Relaxed crystal structures

Ba(N3)2 (P21/m), relaxed in r2SCAN:
{"group": "P2_1/m", "cell": {"a": 5.451, "b": 4.389, "c": 9.632, "beta": 99.26}, "sites": [["Ba", "2e", 0.1723, 0.25, 0.2174], ["N", "2e", 0.1384, 0.25, 0.9033], ["N", "2e", 0.3506, 0.25, 0.8923], ["N", "2e", 0.5613, 0.25, 0.8838], ["N", "2e", 0.709, 0.25, 0.3342], ["N", "2e", 0.7423, 0.25, 0.4576], ["N", "2e", 0.7752, 0.25, 0.5813]]}
